Relaxed structures from a DFT study of the aqueous cleavage of the Ge-O bond of GeH3-OH by F⁻; 3 further explicit waters

They can include metastable forms and fragments. Learned potentials proposed many of the starting structures.

The reactants' complex (1 F, 1 Ge, 10 H and 4 O atoms, charge -1, singlet), relaxed in B3LYP-D4 in a continuum of water:
16
pbc="F F F"
Ge 0.23 1.874 1.263
O -1.018 1.068 0.216
F -0.736 -1.503 0.221
O 0.198 -1.711 -2.175
O -0.347 1.045 -2.496
O 1.003 -1.781 2.135
H 0.122 1.294 2.686
H 1.623 1.61 0.662
H -0.139 3.364 1.217
H -0.932 0.07 0.249
H -0.395 -2.294 -2.672
H -0.175 -1.687 -1.246
H -0.61 1.177 -1.556
H -0.133 0.086 -2.523
H 0.974 -0.94 2.615
H 0.334 -1.673 1.403

The products' complex (1 F, 1 Ge, 10 H and 4 O atoms, charge -1, singlet), relaxed in B3LYP-D4 in a continuum of water:
16
pbc="F F F"
Ge 1.356 0.875 1.102
O -2.82 -0.662 -0.974
F 0.897 -0.648 -0.733
O -0.698 0.698 -2.241
O -0.858 -2.18 0.374
O 1.611 2.071 2.528
H 1.875 -0.445 1.687
H -0.16 1.035 0.987
H 2.213 1.499 -0.007
H -2.239 -1.245 -0.437
H -0.553 0.416 -3.157
H -2.174 -0.131 -1.49
H -0.822 -1.985 1.322
H -0.143 -1.606 -0.032
H 2.549 2.132 2.767
H -0.035 0.177 -1.697

An intermediate (1 F, 1 Ge, 10 H and 4 O atoms, charge -1, singlet), relaxed in B3LYP-D4 in a continuum of water:
16
pbc="F F F"
Ge -1.914 0.068 0.541
O -3.16 0.565 1.857
F -0.34 -0.712 -1.138
O 1.373 -1.942 0.347
O 2.985 0.371 0.172
O 1.057 1.399 -1.612
H -2.467 0.762 -0.711
H -0.605 0.641 1.1
H -2.114 -1.444 0.648
H -3.187 1.528 1.962
H 0.956 -2.039 1.217
H 0.677 -1.499 -0.222
H 2.515 -0.477 0.332
H 2.394 0.826 -0.469
H 0.491 0.581 -1.485
H 1.34 1.371 -2.538
